Relaxed structures: amorphous Ti39Ge32Ta29 oxide

A learned potential made each cell by melting and quenching, and DFT then relaxed it at 0 K.

A cell of the glass, with its volume free (Ge10O66Ta8Ti13), relaxed in r2SCAN+rVV10:
97
Lattice="10.6817 0 0 0 10.6817 0 0 0 10.6817" pbc="T T T"
Ti 0.412 9.737 0.292
Ti 5.89 5.235 0.541
Ta 1.118 6.639 0.544
Ta 1.044 3.197 0.665
O 4.295 4.131 0.697
Ge 9.024 1.412 0.763
O 2.513 2.013 0.823
O 9.98 5.917 0.823
Ge 6.077 0.656 0.865
O 7.114 6.834 1.08
O 1.89 10.261 1.051
O 6.247 9.652 1.212
O 9.908 0.022 1.295
O 7.141 4.156 1.267
O 1.64 4.853 1.443
Ta 8.966 7.396 1.492
O 0.101 8.162 1.467
O 4.968 6.227 1.939
O 2.311 7.093 2.013
O 5.887 1.833 2.198
O 0.593 2.39 2.339
Ta 6.063 8.043 2.299
O 8.473 1.884 2.376
Ti 3.364 5.238 2.361
Ti 1.732 0.772 2.476
O 4.321 8.744 2.536
Ge 7.222 3.202 2.722
O 8.023 8.65 2.71
O 3.315 1.079 3.195
O 3.485 3.75 3.204
O 9.146 6.522 3.285
O 1.766 9.642 3.513
Ta 2.917 8.151 3.636
O 8.633 3.86 3.684
O 0.341 0.674 3.947
Ti 9.62 1.936 4.03
Ta 4.606 2.247 4.004
O 6.042 3.537 3.975
O 6.282 7.573 4.13
O 3.153 6.197 4.169
Ti 8.385 8.008 4.574
Ti 9.422 5.254 4.68
O 5.64 0.809 4.753
O 0.528 5.648 4.771
O 8.3 1.192 4.947
O 9.907 8.902 4.851
O 4.147 8.702 5.039
O 10.356 3.183 5.188
O 1.725 8.018 5.324
Ta 0.815 9.934 5.327
O 8.468 6.452 5.637
O 7.305 9.246 5.633
O 3.852 2.626 5.66
Ti 1.958 6.143 5.651
Ti 5.592 8.315 5.935
Ti 6.88 0.457 5.973
O 2.502 10.64 6.073
O 10.494 0.67 6.271
O 2.328 4.64 6.709
O 4.954 6.747 6.744
Ge 10.498 2.858 6.905
O 5.308 10.01 6.978
Ge 3.017 2.974 7.132
O 10.122 4.596 7.166
O 6.8 1.722 7.282
O 6.688 4.525 7.308
O 0.436 9.265 7.303
O 1.391 2.335 7.428
Ge 3.678 10.575 7.377
O 1.909 6.782 7.62
Ge 6.066 6.046 7.91
Ti 9.971 0.216 7.979
O 9.305 2.075 7.982
O 6.947 7.613 8.005
O 8.518 9.828 8.099
O 3.71 1.524 8.156
Ge 1.634 8.401 8.229
O 9.604 7.012 8.315
Ti 7.237 3.137 8.395
O 3.925 4 8.385
O 3.092 9.326 8.482
Ge 9.693 5.308 8.709
Ti 2.388 5.21 8.751
Ge 8.403 8.21 8.771
O 8.338 4.462 9.346
O 0.278 0.113 9.471
O 5.915 3.109 9.634
O 0.578 5.244 9.599
O 5.593 5.927 9.585
O 2.152 3.444 9.71
O 1.001 8.136 9.874
Ta 4.03 2.688 10.07
O 2.781 6.257 10.129
O 4.692 0.948 10.541
O 8.775 8.436 10.474
O 7.54 1.103 10.585
O 10.023 2.62 10.672

A cell of the glass, with its volume free (Ge10O71Ta10Ti13), relaxed in r2SCAN+rVV10:
104
Lattice="11.3191 0 0 0 11.3191 0 0 0 11.3191" pbc="T T T"
Ta 9.65 8.252 0.184
O 6.187 9.85 0.213
O 8.587 2.8 0.368
Ti 1.512 9.121 0.424
O 1.619 11.1 0.495
O 2.396 4.925 0.565
Ge 0.721 5.993 0.799
O 10.263 6.64 0.824
O 4.465 3.063 0.928
Ta 4.574 9.246 0.934
Ti 7.48 10.882 0.995
Ta 10.227 2.31 1.346
O 11.161 9.132 1.314
O 8.668 9.383 1.321
O 6.628 1.177 1.472
Ti 4.713 1.306 1.554
Ge 3.661 4.429 1.724
Ti 8.176 4.541 1.667
O 9.544 0.569 1.831
O 9.953 4.162 1.896
O 5.286 7.926 1.927
O 2.575 9.082 1.862
O 4.419 10.704 2.084
O 4.911 5.466 2.268
O 0.474 2.302 2.392
O 2.974 1.328 2.527
O 7.649 6.056 2.478
O 1.097 6.319 2.504
Ti 10.367 10.335 2.565
Ti 2.423 10.909 2.727
O 7.561 3.263 2.809
O 7.203 10.848 3.09
O 2.862 3.883 3.205
O 0.644 10.852 3.168
Ti 7.187 1.61 3.429
O 5.24 1.743 3.446
Ta 6.015 6.626 3.418
Ge 1.312 3.143 3.656
O 9.574 9.522 3.925
Ge 0.624 5.988 4.161
O 7.04 8.16 4.185
O 8.827 1.287 4.31
O 0.184 4.3 4.272
Ge 7.843 9.7 4.289
O 3.088 10.936 4.415
O 4.522 7.223 4.531
Ta 3.724 1.62 4.634
O 6.286 5.18 4.651
O 10.599 6.868 4.828
O 1.844 2.045 4.872
O 6.857 2.215 5.329
O 1.988 6.127 5.265
Ge 3.253 7.238 5.666
O 4.245 2.931 5.806
O 7.902 10.616 5.805
Ti 7.163 4.227 5.923
O 2.591 8.841 5.853
O 4.598 0.492 6.033
Ta 8.406 1.159 6.176
Ti 3.226 10.477 6.337
O 8.183 5.736 6.385
Ti 9.861 6.323 6.423
O 8.816 3.168 6.497
O 1.829 0.149 6.803
O 10.427 1.422 6.949
O 10.809 4.9 6.91
Ti 5.45 2.032 7.066
O 6.077 3.846 7.279
O 3.853 7.011 7.364
O 10.695 10.079 7.352
O 7.054 1.151 7.53
Ge 0.271 0.256 7.565
Ta 10.121 3.417 7.949
O 10.021 7.456 7.877
O 4.001 9.76 7.961
O 4.318 1.739 8.444
Ge 10.998 8.747 8.426
O 1.418 8.44 8.512
O 0.592 3.207 8.682
O 2.31 5.48 8.677
Ti 4.35 5.608 8.752
O 6.235 5.905 8.776
Ta 3.242 8.35 8.855
O 9.156 4.782 8.969
O 9.148 2.19 9.073
O 0.755 0.131 9.241
Ta 7.809 5.853 9.708
O 3.972 4.136 9.794
Ta 1.804 4.162 9.858
O 4.206 6.992 9.87
O 6.378 2.554 10.021
Ti 4.574 2.284 10.14
O 10.693 9.088 10.126
Ge 7.957 1.905 10.292
O 8.34 7.592 10.271
O 2.421 2.299 10.431
Ge 1.253 1.016 10.648
O 8.111 0.217 10.738
O 3.293 9.203 10.655
O 0.285 4.864 10.794
O 4.477 0.753 11.144
O 11.14 1.931 11.099
O 1.392 7.392 11.242
O 7.402 5.098 11.295

A cell of the glass, with its volume free (Ge10O69Ta10Ti12), relaxed in r2SCAN+rVV10:
101
Lattice="11.1177 0 0 0 11.1177 0 0 0 11.1177" pbc="T T T"
Ta 9.263 0.676 0.024
O 8.856 10.04 0.094
O 0.239 11.088 0.055
O 10.155 7.998 0.171
O 2.481 2.471 0.443
O 6.979 6.035 0.401
Ge 10.908 6.473 0.442
O 4.678 10.687 0.628
O 4.35 7.513 0.651
O 2.129 9.322 0.79
O 4.987 2.289 1.208
O 1.319 6.781 1.22
Ta 6.086 0.632 1.313
O 4.634 4.692 1.271
Ta 3.125 6.17 1.367
O 9.301 1.675 1.67
O 9.827 5.762 1.687
Ge 1.719 2.714 2.023
Ta 1.2 10.528 1.962
O 0.613 4.052 2.104
Ta 7.837 6.016 2.086
O 7.591 3.852 2.22
O 0.873 1.226 2.317
O 6.788 10.306 2.284
O 7.697 7.793 2.388
Ti 5.772 3.605 2.463
O 6.632 1.698 2.913
O 11.022 9.76 2.956
O 2.904 5.501 3.1
O 6.141 5.688 3.057
O 2.964 2.846 3.223
Ti 10.614 4.917 3.309
O 2.613 10.416 3.267
Ta 8.497 2.119 3.382
Ti 7.18 9.173 3.702
O 8.789 5.646 3.883
O 9.774 3.415 4.043
O 9.251 0.591 4.138
O 5.078 3.606 4.163
O 8.911 8.82 4.352
Ti 3.101 4.168 4.517
O 0.222 5.967 4.543
O 5.906 8.1 4.455
Ti 10.042 10.085 4.642
Ge 5.857 6.389 4.661
O 2.889 8.195 4.708
O 7.489 2.955 5.038
O 6.955 10.475 4.985
O 1.248 3.477 5.103
O 4.288 5.862 5.133
Ta 2.281 9.971 5.111
O 1.371 0.578 5.243
Ti 8.399 4.587 5.354
O 0.557 9.27 5.552
O 6.994 5.668 5.774
Ti 5.571 2.937 5.932
Ge 0.836 2.036 6.004
Ge 3.1 7.008 5.998
O 2.299 5.389 6.146
O 5.342 1.186 6.162
O 3.747 3.405 6.211
Ti 0.425 5.899 6.406
O 10.28 1.904 6.527
O 9.77 10.195 6.523
Ge 6.57 11.104 6.533
O 9.613 4.9 6.661
O 3.275 10.027 6.754
O 1.492 7.47 6.918
O 4.405 7.49 7.065
O 7.853 0.785 7.388
O 6.225 3.639 7.429
O 1.71 2.219 7.535
O 10.337 7.066 7.456
Ta 11.047 8.881 7.547
Ti 2.402 3.852 7.589
O 5.985 9.89 7.645
Ti 9.634 0.645 7.652
Ge 4.455 9.088 7.736
O 0.633 4.772 7.887
O 0.356 10.971 8.112
Ta 9.746 5.444 8.674
O 9.508 9.274 8.725
O 3.401 3.701 9.04
O 8.316 4.247 9.047
Ge 6.546 4.35 8.983
O 5.843 5.966 9.137
O 1.006 8.827 9.151
O 9.627 1.305 9.446
O 8.763 6.808 9.394
O 4.379 8.627 9.444
Ge 1.07 10.545 9.674
O 2.784 10.837 9.828
O 5.757 3.377 10.184
O 10.883 5.356 10.222
Ge 8.845 8.5 10.169
O 7.052 8.475 10.332
Ti 5.889 7.151 10.522
Ta 3.948 3.535 10.912
Ti 3.612 9.565 10.882
O 2.778 5.111 10.98
O 7.314 1.018 11.115
